Relaxed point defects in Hf4GaN2 (Cmcm)

Each is one defect in a periodic cell, named by the atoms that it adds and removes. Nearby atoms may have rearranged, and its site needn't be the most stable one. Unless it was free, the lattice is the bulk crystal's, which may come from another functional.

S in place of one N atom (Ga10Hf40N19S), relaxed in r2SCAN:
70
Lattice="-8.3343 -5.5204 0 16.6686 0 0 0 0 11.3671" pbc="T T T"
Hf 0 -0.022 0.003
N -1.669 -1.471 0.694
N 1.669 -1.471 0.694
N 4.998 -1.468 0.698
N 11.671 -1.468 0.698
S 8.334 -1.397 0.707
Hf 6.582 -3.004 1.242
Hf 10.087 -3.004 1.242
Hf -3.339 -2.893 1.22
Hf 0 -2.899 1.211
Hf 3.339 -2.893 1.22
Ga -1.688 -4.311 2.837
Ga 1.688 -4.311 2.837
Hf 1.668 -0.874 2.844
Hf 15.001 -0.874 2.844
Ga -4.969 -4.356 2.883
Ga 4.969 -4.356 2.883
Ga 8.334 -4.334 2.861
Hf 5.014 -0.882 2.851
Hf 11.655 -0.882 2.851
Hf 8.334 -0.816 3.04
Hf -3.337 -2.885 4.47
Hf 0 -2.915 4.461
Hf 3.337 -2.885 4.47
Hf 6.666 -2.916 4.478
Hf 10.003 -2.916 4.478
N -1.666 -1.476 4.98
N 1.666 -1.476 4.98
N 5.004 -1.471 4.993
N 11.665 -1.471 4.993
N 8.334 -1.49 5.064
Hf -1.678 -5.515 5.715
Hf 1.678 -5.515 5.715
Hf 0 -0.015 5.678
Hf 3.338 -0.002 5.679
Hf 13.331 -0.002 5.679
N 6.672 -4.062 6.392
N 9.997 -4.062 6.392
N -3.337 -4.043 6.375
N 0 -4.037 6.391
N 3.337 -4.043 6.375
Hf -1.668 -2.614 6.895
Hf 1.668 -2.614 6.895
Hf 5.01 -2.629 6.902
Hf 8.334 -2.642 6.927
Hf 11.659 -2.629 6.902
Hf -6.646 -4.688 8.511
Hf 6.646 -4.688 8.511
Hf -3.335 -4.634 8.505
Hf 0 -4.621 8.525
Hf 3.335 -4.634 8.505
Ga 0 -1.194 8.507
Ga 3.359 -1.199 8.507
Ga 6.67 -1.167 8.518
Ga 9.999 -1.167 8.518
Ga 13.31 -1.199 8.507
Hf 8.334 -2.724 10.052
Hf -1.668 -2.584 10.132
Hf 1.668 -2.584 10.132
Hf 5.004 -2.623 10.133
Hf 11.665 -2.623 10.133
N -3.368 -4.017 10.647
N 0 -4.004 10.648
N 3.368 -4.017 10.647
N 6.658 -4.071 10.659
N 10.01 -4.071 10.659
Hf -1.805 -5.428 11.291
Hf 1.805 -5.428 11.291
Hf 3.317 -0.009 11.362
Hf 13.351 -0.009 11.362
